Relaxed structures from a DFT study of N at the coherent interface of Ir(111) with Ru(0001)

They can include metastable forms and reference structures, such as a clean host or a free molecule. Learned potentials proposed many of the starting structures, and made any amorphous part.

A slab (Ir72NRu48), relaxed in r2SCAN with the first 24 atoms held:
121
Lattice="8.1561 4.7089 0 -8.1561 4.7089 0 0 0 32.53" pbc="T T F"
Ru -1.365 2.354 12.793
Ru 1.354 2.354 12.793
Ru 4.073 2.354 12.793
Ru -5.443 4.709 12.793
Ru -2.724 4.709 12.793
Ru -0.005 4.709 12.793
Ru 2.713 4.709 12.793
Ru 5.432 4.709 12.793
Ru 8.151 4.709 12.793
Ru -1.365 7.063 12.793
Ru 1.354 7.063 12.793
Ru 4.073 7.063 12.793
Ir -0.005 1.57 14.965
Ir 2.713 1.569 14.965
Ir -4.083 3.924 14.965
Ir -1.365 3.924 14.965
Ir 1.354 3.924 14.965
Ir 4.073 3.924 14.965
Ir 6.791 3.924 14.965
Ir -2.724 6.278 14.965
Ir -0.005 6.278 14.965
Ir 2.713 6.278 14.965
Ir 5.432 6.278 14.965
Ir 1.354 8.633 14.965
N 8.148 4.707 5.482
Ru -0.006 1.654 6.437
Ru 6.713 3.879 6.437
Ru 1.427 8.59 6.437
Ru 2.782 1.61 6.513
Ru -4.1 3.916 6.498
Ru -1.353 3.914 6.497
Ru 1.339 3.914 6.498
Ru 4.084 3.914 6.498
Ru -0.007 6.197 6.513
Ru -2.727 6.294 6.498
Ru 2.71 6.294 6.497
Ru 5.361 6.318 6.513
Ru -1.361 2.353 8.532
Ru 1.348 2.352 8.533
Ru -5.448 4.705 8.533
Ru -2.725 4.709 8.549
Ru 2.713 4.708 8.549
Ru 5.435 4.705 8.532
Ru -1.367 7.068 8.532
Ru 1.355 7.068 8.532
Ru 4.082 2.36 8.552
Ru -0.007 4.699 8.551
Ru 8.149 4.708 8.591
Ru 4.063 7.067 8.551
Ru -0.009 1.57 10.675
Ru 2.709 1.567 10.687
Ru -4.091 3.926 10.675
Ru -1.369 3.917 10.676
Ru 1.352 3.917 10.675
Ru 4.074 3.926 10.676
Ru 6.786 3.921 10.675
Ru -2.722 6.279 10.675
Ru -0.009 6.279 10.688
Ru 2.705 6.278 10.675
Ru 5.431 6.276 10.688
Ru 1.352 8.63 10.675
Ir 1.356 0.785 17.215
Ir -2.721 3.139 17.214
Ir -0.003 3.141 17.214
Ir 2.715 3.139 17.215
Ir 5.434 3.139 17.214
Ir -4.081 5.494 17.215
Ir -1.363 5.494 17.214
Ir 1.356 5.495 17.214
Ir 4.075 5.493 17.214
Ir 6.793 5.494 17.215
Ir -0.003 7.848 17.215
Ir 2.716 7.848 17.214
Ir -0.002 0.001 19.43
Ir -4.08 2.355 19.432
Ir -1.361 2.355 19.431
Ir 1.357 2.355 19.431
Ir 4.076 2.355 19.432
Ir -5.439 4.71 19.431
Ir -2.72 4.71 19.429
Ir -0.002 4.71 19.432
Ir 2.717 4.71 19.429
Ir 5.435 4.71 19.431
Ir -1.361 7.064 19.431
Ir 1.358 7.064 19.431
Ir -0.002 1.57 21.657
Ir 2.716 1.57 21.658
Ir -4.08 3.924 21.658
Ir -1.361 3.924 21.658
Ir 1.357 3.924 21.658
Ir 4.076 3.924 21.658
Ir 6.794 3.924 21.657
Ir -2.721 6.279 21.658
Ir -0.002 6.279 21.658
Ir 2.717 6.279 21.658
Ir 5.435 6.279 21.658
Ir 1.357 8.633 21.657
Ir -1.361 0.785 23.865
Ir 1.358 0.785 23.865
Ir -5.439 3.139 23.866
Ir -2.72 3.139 23.865
Ir -0.002 3.139 23.866
Ir 2.717 3.139 23.865
Ir 5.436 3.139 23.866
Ir -4.08 5.494 23.865
Ir -1.361 5.494 23.865
Ir 1.358 5.494 23.865
Ir 4.076 5.494 23.865
Ir -0.002 7.848 23.865
Ir -0.001 0 26.036
Ir -4.079 2.355 26.036
Ir -1.361 2.355 26.036
Ir 1.358 2.355 26.036
Ir 4.077 2.355 26.036
Ir -5.439 4.709 26.036
Ir -2.72 4.709 26.036
Ir -0.001 4.709 26.036
Ir 2.717 4.709 26.036
Ir 5.436 4.709 26.036
Ir -1.361 7.064 26.036
Ir 1.358 7.064 26.036

A slab (Ir72NRu48), relaxed in r2SCAN with the first 24 atoms held:
121
Lattice="8.1561 4.7089 0 -8.1561 4.7089 0 0 0 32.53" pbc="T T F"
Ru -1.365 2.354 12.793
Ru 1.354 2.354 12.793
Ru 4.073 2.354 12.793
Ru -5.443 4.709 12.793
Ru -2.724 4.709 12.793
Ru -0.005 4.709 12.793
Ru 2.713 4.709 12.793
Ru 5.432 4.709 12.793
Ru 8.151 4.709 12.793
Ru -1.365 7.063 12.793
Ru 1.354 7.063 12.793
Ru 4.073 7.063 12.793
Ir -0.005 1.57 14.965
Ir 2.713 1.569 14.965
Ir -4.083 3.924 14.965
Ir -1.365 3.924 14.965
Ir 1.354 3.924 14.965
Ir 4.073 3.924 14.965
Ir 6.791 3.924 14.965
Ir -2.724 6.278 14.965
Ir -0.005 6.278 14.965
Ir 2.713 6.278 14.965
Ir 5.432 6.278 14.965
Ir 1.354 8.633 14.965
Ru -0.005 1.568 6.505
Ru 2.712 1.568 6.504
Ru -4.084 3.922 6.504
Ru -1.365 3.922 6.505
Ru 1.353 3.922 6.504
Ru 4.072 3.922 6.505
Ru 6.791 3.922 6.504
Ru -2.724 6.277 6.505
Ru -0.006 6.277 6.504
Ru 2.713 6.277 6.505
Ru 5.431 6.277 6.504
Ru 1.353 8.631 6.505
Ru -1.365 2.353 8.546
Ru 1.354 2.353 8.546
Ru 4.072 2.353 8.545
Ru -5.443 4.708 8.545
Ru -2.724 4.708 8.545
Ru -0.005 4.708 8.545
Ru 2.713 4.708 8.545
Ru 5.432 4.708 8.545
Ru 8.15 4.708 8.546
Ru -1.365 7.062 8.546
Ru 1.354 7.062 8.545
Ru 4.073 7.062 8.546
Ru -0.008 1.568 10.677
Ru 2.711 1.567 10.676
Ru -4.086 3.922 10.676
Ru -1.367 3.922 10.676
Ru 1.352 3.922 10.676
Ru 4.071 3.922 10.676
Ru 6.789 3.922 10.677
Ru -2.726 6.277 10.676
Ru -0.008 6.277 10.676
Ru 2.711 6.276 10.676
Ru 5.43 6.276 10.677
Ru 1.352 8.631 10.676
Ir -2.721 3.138 17.215
Ir -0.002 3.138 17.216
Ir 2.717 3.137 17.21
Ir -6.798 5.491 17.216
Ir -4.08 5.491 17.215
Ir -1.362 5.491 17.21
Ir 1.357 5.492 17.215
Ir 4.074 5.491 17.216
Ir 6.794 5.491 17.205
Ir -2.722 7.845 17.216
Ir -0.002 7.845 17.215
Ir 2.716 7.846 17.21
Ir -1.36 2.349 19.428
Ir 1.356 2.349 19.43
Ir -5.438 4.704 19.431
Ir -2.719 4.706 19.431
Ir -0.002 4.706 19.431
Ir 2.718 4.704 19.431
Ir 5.438 4.706 19.428
Ir -4.08 7.06 19.431
Ir -1.36 7.063 19.43
Ir 1.359 7.06 19.431
Ir 4.08 7.058 19.43
Ir -0.002 9.415 19.428
Ir 0.007 1.568 21.651
Ir -4.079 3.923 21.657
Ir -1.36 3.919 21.66
Ir 1.36 3.922 21.658
Ir 4.077 3.918 21.66
Ir -5.434 6.272 21.658
Ir -2.722 6.271 21.658
Ir 0.003 6.27 21.657
Ir 2.715 6.271 21.658
Ir 5.43 6.277 21.651
Ir -1.36 8.619 21.651
Ir 1.359 8.627 21.66
Ir 2.727 3.137 23.847
Ir -1.358 5.479 23.849
Ir 6.797 5.487 23.807
Ir 2.712 7.846 23.849
Ir 1.345 0.784 23.874
Ir -2.715 3.118 23.872
Ir -0.002 3.117 23.874
Ir -4.078 5.486 23.866
Ir 1.359 5.487 23.866
Ir 4.094 5.493 23.874
Ir -2.705 7.852 23.874
Ir -0.011 7.852 23.873
Ir 1.41 2.376 26.028
Ir -5.435 4.704 26.04
Ir -2.72 4.702 26.039
Ir 0.003 4.702 26.04
Ir 2.719 4.702 26.039
Ir -1.359 6.998 26.028
Ir -4.077 7.056 26.039
Ir 1.359 7.055 26.039
Ir 4.028 7.085 26.028
Ir -1.36 2.411 26.11
Ir 5.385 4.671 26.108
Ir 0.055 9.378 26.11
N 6.801 5.489 27.164

A slab (Ir72NRu48), relaxed in r2SCAN with the first 24 atoms held:
121
Lattice="8.1561 4.7089 0 -8.1561 4.7089 0 0 0 32.53" pbc="T T F"
Ru -1.365 2.354 12.793
Ru 1.354 2.354 12.793
Ru 4.073 2.354 12.793
Ru -5.443 4.709 12.793
Ru -2.724 4.709 12.793
Ru -0.005 4.709 12.793
Ru 2.713 4.709 12.793
Ru 5.432 4.709 12.793
Ru 8.151 4.709 12.793
Ru -1.365 7.063 12.793
Ru 1.354 7.063 12.793
Ru 4.073 7.063 12.793
Ir -0.005 1.57 14.965
Ir 2.713 1.569 14.965
Ir -4.083 3.924 14.965
Ir -1.365 3.924 14.965
Ir 1.354 3.924 14.965
Ir 4.073 3.924 14.965
Ir 6.791 3.924 14.965
Ir -2.724 6.278 14.965
Ir -0.005 6.278 14.965
Ir 2.713 6.278 14.965
Ir 5.432 6.278 14.965
Ir 1.354 8.633 14.965
N 1.352 0.784 5.501
Ru -0.107 1.626 6.391
Ru 2.812 1.627 6.393
Ru 1.351 8.518 6.391
Ru -2.704 1.586 6.514
Ru -4.025 3.888 6.501
Ru -1.371 3.896 6.514
Ru 4.076 3.895 6.515
Ru 6.727 3.887 6.501
Ru 1.352 3.994 6.501
Ru -2.748 6.297 6.515
Ru 0.018 6.288 6.514
Ru 2.686 6.288 6.514
Ru 1.354 2.355 8.54
Ru -5.443 4.709 8.54
Ru 8.149 4.708 8.54
Ru -1.371 2.357 8.568
Ru 4.078 2.358 8.57
Ru -2.722 4.711 8.551
Ru -0.009 4.711 8.551
Ru 2.716 4.71 8.551
Ru 5.43 4.711 8.552
Ru -1.364 7.061 8.552
Ru 1.353 7.058 8.568
Ru 4.072 7.06 8.551
Ru -0.006 1.567 10.664
Ru 2.708 1.566 10.665
Ru -4.091 3.925 10.673
Ru -1.366 3.926 10.686
Ru 1.351 3.917 10.673
Ru 4.068 3.926 10.686
Ru 6.792 3.925 10.674
Ru -2.724 6.274 10.686
Ru -0.013 6.277 10.686
Ru 2.714 6.277 10.686
Ru 5.427 6.273 10.686
Ru 1.351 8.634 10.664
Ir 1.356 0.786 17.216
Ir -2.722 3.14 17.215
Ir -0.004 3.141 17.214
Ir 2.715 3.141 17.214
Ir 5.433 3.14 17.215
Ir -4.081 5.494 17.214
Ir -1.363 5.495 17.214
Ir 1.356 5.496 17.215
Ir 4.075 5.495 17.214
Ir 6.793 5.494 17.214
Ir -0.004 7.849 17.214
Ir 2.715 7.849 17.214
Ir -0.002 0.002 19.431
Ir -4.081 2.356 19.431
Ir -1.362 2.357 19.43
Ir 1.357 2.356 19.431
Ir 4.076 2.356 19.43
Ir -5.44 4.711 19.431
Ir -2.721 4.711 19.431
Ir -0.003 4.711 19.431
Ir 2.716 4.711 19.431
Ir 5.435 4.711 19.431
Ir -1.362 7.065 19.431
Ir 1.357 7.065 19.43
Ir -2.722 1.571 21.658
Ir -0.003 1.571 21.657
Ir 2.716 1.571 21.657
Ir -6.8 3.926 21.657
Ir -4.081 3.926 21.658
Ir -1.362 3.926 21.658
Ir 1.357 3.926 21.658
Ir 4.075 3.926 21.658
Ir 6.794 3.926 21.658
Ir -2.722 6.28 21.658
Ir -0.003 6.28 21.658
Ir 2.716 6.28 21.658
Ir -1.362 0.787 23.865
Ir 1.357 0.787 23.866
Ir -5.44 3.141 23.865
Ir -2.721 3.141 23.865
Ir -0.003 3.141 23.865
Ir 2.716 3.141 23.865
Ir 5.435 3.142 23.865
Ir -4.08 5.496 23.865
Ir -1.362 5.496 23.865
Ir 1.357 5.496 23.865
Ir 4.076 5.496 23.865
Ir -0.002 7.85 23.865
Ir -0.003 0.002 26.036
Ir -4.08 2.357 26.036
Ir -1.362 2.357 26.036
Ir 1.357 2.357 26.036
Ir 4.076 2.357 26.036
Ir -5.439 4.711 26.036
Ir -2.721 4.711 26.036
Ir -0.002 4.711 26.036
Ir 2.716 4.711 26.036
Ir 5.435 4.711 26.036
Ir -1.362 7.066 26.036
Ir 1.357 7.066 26.036

A slab (Ir72NRu48), relaxed in r2SCAN with the first 24 atoms held:
121
Lattice="8.1561 4.7089 0 -8.1561 4.7089 0 0 0 32.53" pbc="T T F"
Ru -1.365 2.354 12.793
Ru 1.354 2.354 12.793
Ru 4.073 2.354 12.793
Ru -5.443 4.709 12.793
Ru -2.724 4.709 12.793
Ru -0.005 4.709 12.793
Ru 2.713 4.709 12.793
Ru 5.432 4.709 12.793
Ru 8.151 4.709 12.793
Ru -1.365 7.063 12.793
Ru 1.354 7.063 12.793
Ru 4.073 7.063 12.793
Ir -0.005 1.57 14.965
Ir 2.713 1.569 14.965
Ir -4.083 3.924 14.965
Ir -1.365 3.924 14.965
Ir 1.354 3.924 14.965
Ir 4.073 3.924 14.965
Ir 6.791 3.924 14.965
Ir -2.724 6.278 14.965
Ir -0.005 6.278 14.965
Ir 2.713 6.278 14.965
Ir 5.432 6.278 14.965
Ir 1.354 8.633 14.965
Ru -0.007 1.569 6.504
Ru 2.712 1.569 6.504
Ru -4.084 3.923 6.504
Ru -1.366 3.924 6.504
Ru 1.353 3.924 6.504
Ru 4.071 3.923 6.504
Ru 6.79 3.923 6.504
Ru -2.725 6.278 6.504
Ru -0.006 6.278 6.504
Ru 2.712 6.278 6.504
Ru 5.431 6.278 6.504
Ru 1.353 8.633 6.504
Ru -1.365 2.354 8.545
Ru 1.353 2.354 8.545
Ru 4.072 2.354 8.545
Ru -5.443 4.709 8.545
Ru -2.725 4.708 8.545
Ru -0.006 4.709 8.545
Ru 2.713 4.709 8.545
Ru 5.431 4.709 8.545
Ru 8.15 4.709 8.545
Ru -1.365 7.063 8.545
Ru 1.353 7.063 8.545
Ru 4.072 7.063 8.545
Ru -0.008 1.568 10.676
Ru 2.711 1.568 10.676
Ru -4.086 3.922 10.676
Ru -1.367 3.922 10.676
Ru 1.352 3.922 10.676
Ru 4.07 3.923 10.676
Ru 6.789 3.923 10.676
Ru -2.727 6.277 10.676
Ru -0.008 6.277 10.676
Ru 2.711 6.277 10.676
Ru 5.429 6.277 10.676
Ru 1.351 8.632 10.676
Ir -1.364 0.788 17.216
Ir 1.355 0.787 17.216
Ir -5.441 3.143 17.212
Ir -2.724 3.142 17.213
Ir -0.005 3.143 17.216
Ir 2.715 3.143 17.214
Ir 5.433 3.142 17.213
Ir -4.082 5.497 17.213
Ir -1.363 5.497 17.212
Ir 1.355 5.497 17.213
Ir 4.073 5.497 17.213
Ir -0.005 7.851 17.213
Ir -0.003 0.006 19.432
Ir -4.078 2.357 19.431
Ir -1.362 2.359 19.432
Ir 1.355 2.359 19.431
Ir 4.071 2.356 19.43
Ir -5.44 4.713 19.431
Ir -2.719 4.712 19.43
Ir -0.004 4.715 19.431
Ir 2.711 4.712 19.43
Ir 5.433 4.713 19.431
Ir -1.363 7.072 19.43
Ir 1.356 7.072 19.43
Ir -4.089 3.934 21.642
Ir 4.082 3.934 21.643
Ir -0.003 6.275 21.642
Ir -2.724 1.578 21.664
Ir -0.004 1.575 21.658
Ir 2.716 1.578 21.664
Ir -1.367 3.928 21.665
Ir 1.359 3.929 21.664
Ir 6.795 3.927 21.664
Ir -2.723 6.284 21.656
Ir 2.715 6.284 21.656
Ir 1.352 8.636 21.665
Ir -1.36 0.792 23.858
Ir 1.353 0.792 23.858
Ir -5.444 3.148 23.859
Ir -2.716 3.142 23.866
Ir -0.004 3.143 23.858
Ir 2.707 3.141 23.864
Ir 5.437 3.147 23.859
Ir -4.085 5.502 23.86
Ir -1.363 5.497 23.859
Ir 1.355 5.496 23.86
Ir 4.077 5.503 23.859
Ir -0.004 7.862 23.866
Ir -4.071 2.358 26.03
Ir 4.062 2.36 26.03
Ir -5.386 4.683 26.03
Ir -2.715 4.707 26.031
Ir 2.708 4.706 26.03
Ir 5.376 4.682 26.031
Ir -0.005 4.78 26.03
Ir -1.36 7.081 26.03
Ir 1.352 7.08 26.03
Ir 1.395 2.384 26.148
Ir -0.003 9.375 26.15
Ir -1.405 2.387 26.15
N -0.007 1.574 27.236
